Relaxed structures: Pc Ag2ZnSiO4(010) on Pnma GeS(001)

2 cells of Ag2ZnSiO4(010) on 2 of GeS(001), with [101] along [010]; the film is strained by +3.8% and −3.0% in the plane and −0.8% along its normal. The learned potential PET-MAD placed the film on the substrate, for up to three pairs of terminations. DFT then relaxed up to 6 Å on each side of the interface, with the rest of the substrate held and the rest of the film rigid, and the same atoms of each slab alone.

The interface (40 Ag, 40 Ge, 80 O, 40 S, 20 Si and 20 Zn atoms), relaxed in r2SCAN+rVV10:
240
Lattice="7.2042 0 0 0 10.5188 0 0 0 64" pbc="T T F"
Ge 2.708 0.469 7.387
Ge 6.31 0.469 7.387
S 0.908 1.477 8.657
S 4.51 1.477 8.657
S 2.705 8.924 8.671
S 6.307 8.924 8.671
Ge 0.899 3.919 9.145
Ge 4.501 3.919 9.145
Ge 0.903 9.251 10.266
Ge 4.505 9.251 10.266
S 2.7 3.632 10.723
S 6.302 3.632 10.723
S 0.902 6.888 10.849
S 4.505 6.888 10.849
Ge 2.708 1.262 11.453
Ge 6.31 1.262 11.453
Ge 2.705 6.58 12.441
Ge 6.307 6.58 12.441
S 0.909 1.608 13.04
S 4.511 1.608 13.04
S 2.702 8.924 13.148
S 6.304 8.924 13.148
Ge 0.9 3.96 13.697
Ge 4.503 3.96 13.697
Ge 0.9 9.219 14.743
Ge 4.503 9.219 14.743
S 2.702 3.664 15.292
S 6.304 3.664 15.292
S 0.9 6.854 15.353
S 4.503 6.854 15.353
Ge 2.702 1.299 15.902
Ge 6.304 1.299 15.902
Ge 2.702 6.559 16.948
Ge 6.304 6.559 16.948
S 0.9 1.595 17.497
S 4.503 1.595 17.497
S 2.702 8.924 17.558
S 6.304 8.924 17.558
Ge 0.9 3.96 18.106
Ge 4.503 3.96 18.106
Ge 0.9 9.219 19.153
Ge 4.503 9.219 19.153
S 2.702 3.664 19.701
S 6.304 3.664 19.701
S 0.9 6.854 19.762
S 4.503 6.854 19.762
Ge 2.702 1.299 20.311
Ge 6.304 1.299 20.311
Ge 2.702 6.559 21.358
Ge 6.304 6.559 21.358
S 0.9 1.595 21.906
S 4.503 1.595 21.906
S 2.702 8.924 21.967
S 6.304 8.924 21.967
Ge 0.9 3.96 22.516
Ge 4.503 3.96 22.516
Ge 0.9 9.219 23.562
Ge 4.503 9.219 23.562
S 2.704 3.669 24.145
S 6.306 3.67 24.117
S 0.918 6.841 24.097
S 4.498 6.838 24.186
Ge 6.316 1.318 24.787
Ge 2.697 1.331 24.875
Ge 2.689 6.481 25.736
Ge 6.349 6.511 25.712
S 6.356 8.913 26.264
S 4.561 1.546 26.435
S 2.672 8.93 26.374
S 0.852 1.599 26.455
Ge 4.475 3.854 27.217
Ge 0.97 3.927 27.283
Ge 4.57 9.101 27.857
Ge 0.864 9.319 27.911
S 4.483 6.699 28.159
S 0.899 6.806 28.533
S 2.748 3.366 28.691
S 6.344 3.732 29.045
Ge 2.887 7.294 29.685
Ge 6.406 5.98 29.986
Ag 3.239 9.642 30.154
Ag 3.511 3.451 31.027
O 2.944 6.066 31.049
O 0.375 0.26 31.338
O 3.097 0.878 31.304
Zn 6.972 3.35 31.349
O 0.476 5.215 31.299
Ag 5.317 0.855 31.814
Zn 7.11 9.033 31.83
Si 1.659 1.021 32.039
Si 1.603 6.146 32.022
O 1.323 2.612 32.096
Ag 5.105 6.46 32.099
O 1.147 7.687 32.061
O 5.352 3.243 32.426
O 5.354 8.759 32.511
O 1.933 5.607 33.504
O 1.799 0.444 33.579
Si 5.077 3.635 33.996
O 4.919 5.265 34.119
Si 5.069 8.934 34.116
Ag 1.402 3.448 34.344
Ag 1.461 8.74 34.333
Ag 6.981 0.916 34.498
O 3.712 2.919 34.525
Ag 7.074 6.154 34.529
O 3.716 8.119 34.532
O 4.898 10.51 34.483
Zn 3.291 1.027 34.667
Zn 3.338 6.226 34.692
O 6.353 3.185 34.92
O 6.373 8.36 34.941
O 2.739 0.62 36.502
O 2.739 5.879 36.502
O 0.075 0.221 36.85
Ag 3.248 3.595 36.834
Zn 6.824 3.593 36.776
O 0.075 5.48 36.85
Ag 3.248 8.855 36.834
Zn 6.824 8.853 36.776
Ag 5.005 0.889 37.24
Ag 5.005 6.148 37.24
O 1.182 2.604 37.311
O 1.182 7.863 37.311
Si 1.412 0.987 37.39
Si 1.412 6.247 37.39
O 5.294 3.163 37.895
O 5.294 8.422 37.895
O 1.69 0.538 38.942
O 1.69 5.797 38.942
Si 5.015 3.615 39.446
Si 5.015 8.874 39.446
O 4.784 5.231 39.524
O 4.784 10.491 39.524
Ag 1.407 3.522 39.599
Ag 1.407 8.782 39.599
Ag 6.848 0.964 40.005
O 3.678 2.849 39.987
Ag 6.848 6.223 40.005
O 3.678 8.108 39.987
Zn 3.223 0.961 40.06
Zn 3.223 6.221 40.06
O 6.341 3.25 40.334
O 6.341 8.509 40.334
O 2.739 0.62 41.917
O 2.739 5.879 41.917
Ag 3.248 3.595 42.249
Zn 6.824 3.593 42.191
Ag 3.248 8.855 42.249
Zn 6.824 8.853 42.191
O 0.075 0.221 42.264
O 0.075 5.48 42.264
Ag 5.005 0.889 42.654
O 1.182 2.604 42.725
Ag 5.005 6.148 42.654
O 1.182 7.863 42.725
Si 1.412 0.987 42.804
Si 1.412 6.247 42.804
O 5.294 3.163 43.309
O 5.294 8.422 43.309
O 1.69 0.538 44.357
O 1.69 5.797 44.357
Si 5.015 3.615 44.86
O 4.784 5.231 44.938
Si 5.015 8.874 44.86
O 4.784 10.491 44.938
Ag 1.407 3.522 45.013
Ag 1.407 8.782 45.013
Ag 6.848 0.964 45.419
O 3.678 2.849 45.402
Ag 6.848 6.223 45.419
O 3.678 8.108 45.402
Zn 3.223 0.961 45.474
Zn 3.223 6.221 45.474
O 6.341 3.25 45.748
O 6.341 8.509 45.748
O 2.739 0.62 47.331
O 2.739 5.879 47.331
Zn 6.824 3.593 47.605
Zn 6.824 8.853 47.605
O 0.075 0.221 47.678
Ag 3.248 3.595 47.663
O 0.075 5.48 47.678
Ag 3.248 8.855 47.663
Ag 5.005 0.889 48.068
O 1.182 2.604 48.14
Ag 5.005 6.148 48.068
O 1.182 7.863 48.14
Si 1.412 0.987 48.219
Si 1.412 6.247 48.219
O 5.294 3.163 48.724
O 5.294 8.422 48.724
O 1.69 0.538 49.771
O 1.69 5.797 49.771
Si 5.015 3.615 50.275
Si 5.015 8.874 50.275
Ag 1.407 3.522 50.428
O 4.784 5.231 50.353
Ag 1.407 8.782 50.428
O 4.784 10.491 50.353
Ag 6.848 0.964 50.834
O 3.678 2.849 50.816
Ag 6.848 6.223 50.834
O 3.678 8.108 50.816
Zn 3.223 0.961 50.889
Zn 3.223 6.221 50.889
O 6.341 3.25 51.163
O 6.341 8.509 51.163
O 2.74 0.573 52.73
O 2.74 5.833 52.73
Zn 6.82 3.6 53.034
Zn 6.82 8.859 53.034
O 0.059 0.232 53.116
Ag 3.262 3.557 53.122
O 0.059 5.491 53.116
Ag 3.262 8.816 53.122
Ag 5.017 0.948 53.382
Ag 5.017 6.208 53.382
O 1.193 2.598 53.474
O 1.193 7.858 53.474
Si 1.415 0.994 53.6
Si 1.415 6.253 53.6
O 5.283 3.241 54.151
O 5.283 8.501 54.151
O 1.745 0.569 55.165
O 1.745 5.829 55.165
Si 5.052 3.681 55.741
Si 5.052 8.941 55.741
O 4.885 0.057 55.814
Zn 3.408 1.194 55.837
O 4.885 5.316 55.814
Zn 3.408 6.453 55.837
Ag 1.278 3.578 56.014
Ag 1.278 8.837 56.014
Ag 6.918 1.112 56.143
Ag 6.918 6.371 56.143
O 3.614 3.015 56.197
O 3.614 8.275 56.197
O 6.347 3.248 56.599
O 6.347 8.507 56.599

The strained slab of Pc Ag2ZnSiO4(010) alone (40 Ag, 80 O, 20 Si and 20 Zn atoms), relaxed in r2SCAN+rVV10:
160
Lattice="7.2042 0 0 0 10.5188 0 0 0 40.32" pbc="T T F"
O 2.742 0.581 7.418
O 2.745 5.842 7.419
O 0.005 0.338 7.794
Ag 3.295 3.685 7.845
O 0.008 5.597 7.791
Ag 3.297 8.945 7.845
Ag 4.88 0.884 8.007
Ag 4.884 6.141 8.004
O 1.272 2.64 8.206
Zn 7.004 3.777 8.167
O 1.272 7.9 8.207
Zn 7.004 9.036 8.167
Si 1.438 1.006 8.265
Si 1.439 6.267 8.265
O 5.335 3.155 8.826
O 5.335 8.412 8.826
O 1.654 0.56 9.852
O 1.655 5.819 9.852
Si 5.009 3.562 10.394
Si 5.008 8.821 10.393
O 4.787 5.17 10.52
O 4.786 10.429 10.517
Ag 1.414 3.532 10.624
Ag 1.413 8.792 10.624
Ag 6.845 0.86 10.88
O 3.65 2.804 10.877
Ag 6.847 6.12 10.879
O 3.649 8.064 10.877
Zn 3.204 0.908 10.955
Zn 3.204 6.168 10.955
O 6.334 3.137 11.261
O 6.332 8.396 11.261
O 2.727 0.559 12.831
O 2.727 5.819 12.831
Zn 6.813 3.533 13.105
Zn 6.813 8.792 13.105
O 0.064 0.161 13.179
Ag 3.237 3.535 13.163
O 0.064 5.42 13.179
Ag 3.237 8.794 13.163
Ag 4.994 0.828 13.568
O 1.171 2.543 13.64
Ag 4.994 6.088 13.568
O 1.171 7.803 13.64
Si 1.401 0.927 13.719
Si 1.401 6.186 13.719
O 5.283 3.102 14.224
O 5.283 8.362 14.224
O 1.678 0.478 15.271
O 1.678 5.737 15.271
Si 5.003 3.554 15.775
Si 5.003 8.814 15.775
Ag 1.395 3.462 15.928
O 4.773 5.171 15.853
Ag 1.395 8.721 15.928
O 4.773 10.43 15.853
Ag 6.837 0.904 16.334
O 3.667 2.789 16.316
Ag 6.837 6.163 16.334
O 3.667 8.048 16.316
Zn 3.212 0.901 16.389
Zn 3.212 6.16 16.389
O 6.33 3.19 16.663
O 6.33 8.449 16.663
O 2.727 0.559 18.246
O 2.727 5.819 18.246
Zn 6.813 3.533 18.519
Zn 6.813 8.792 18.519
O 0.064 0.161 18.593
Ag 3.237 3.535 18.578
O 0.064 5.42 18.593
Ag 3.237 8.794 18.578
Ag 4.994 0.828 18.983
Ag 4.994 6.088 18.983
Si 1.401 0.927 19.133
O 1.171 2.543 19.054
Si 1.401 6.186 19.133
O 1.171 7.803 19.054
O 5.283 3.102 19.638
O 5.283 8.362 19.638
O 1.678 0.478 20.685
O 1.678 5.737 20.685
Si 5.003 3.554 21.189
Si 5.003 8.814 21.189
Ag 1.395 3.462 21.342
O 4.773 5.171 21.267
Ag 1.395 8.721 21.342
O 4.773 10.43 21.267
Ag 6.837 0.904 21.748
O 3.667 2.789 21.731
Ag 6.837 6.163 21.748
O 3.667 8.048 21.731
Zn 3.212 0.901 21.803
Zn 3.212 6.16 21.803
O 6.33 3.19 22.077
O 6.33 8.449 22.077
O 2.727 0.559 23.66
O 2.727 5.819 23.66
Zn 6.813 3.533 23.934
Zn 6.813 8.792 23.934
O 0.064 0.161 24.007
Ag 3.237 3.535 23.992
O 0.064 5.42 24.007
Ag 3.237 8.794 23.992
Ag 4.994 0.828 24.397
Ag 4.994 6.088 24.397
Si 1.401 0.927 24.548
O 1.171 2.543 24.468
Si 1.401 6.186 24.548
O 1.171 7.803 24.468
O 5.283 3.102 25.052
O 5.283 8.362 25.052
O 1.678 0.478 26.1
O 1.678 5.737 26.1
Si 5.003 3.554 26.603
Si 5.003 8.814 26.603
O 4.773 5.171 26.681
O 4.773 10.43 26.681
Ag 1.395 3.462 26.756
Ag 1.395 8.721 26.756
O 3.667 2.789 27.145
O 3.667 8.048 27.145
Zn 3.212 0.901 27.217
Ag 6.837 0.904 27.162
Zn 3.212 6.16 27.217
Ag 6.837 6.163 27.162
O 6.33 3.19 27.492
O 6.33 8.449 27.492
O 2.729 0.513 29.059
O 2.729 5.772 29.059
O 0.048 0.172 29.445
Zn 6.808 3.539 29.362
O 0.048 5.431 29.445
Zn 6.808 8.799 29.362
Ag 3.251 3.497 29.451
Ag 3.251 8.756 29.451
Ag 5.006 0.888 29.711
Ag 5.006 6.147 29.711
O 1.182 2.538 29.803
O 1.182 7.797 29.803
Si 1.403 0.933 29.928
Si 1.403 6.193 29.928
O 5.271 3.181 30.48
O 5.271 8.441 30.48
O 1.734 0.509 31.494
O 1.734 5.768 31.494
Si 5.041 3.621 32.07
O 4.873 5.256 32.142
Si 5.041 8.88 32.07
O 4.873 10.515 32.142
Zn 3.396 1.134 32.166
Zn 3.396 6.393 32.166
Ag 1.267 3.517 32.343
Ag 1.267 8.777 32.343
Ag 6.907 1.051 32.472
O 3.603 2.955 32.526
Ag 6.907 6.311 32.472
O 3.603 8.214 32.526
O 6.336 3.187 32.927
O 6.336 8.447 32.927
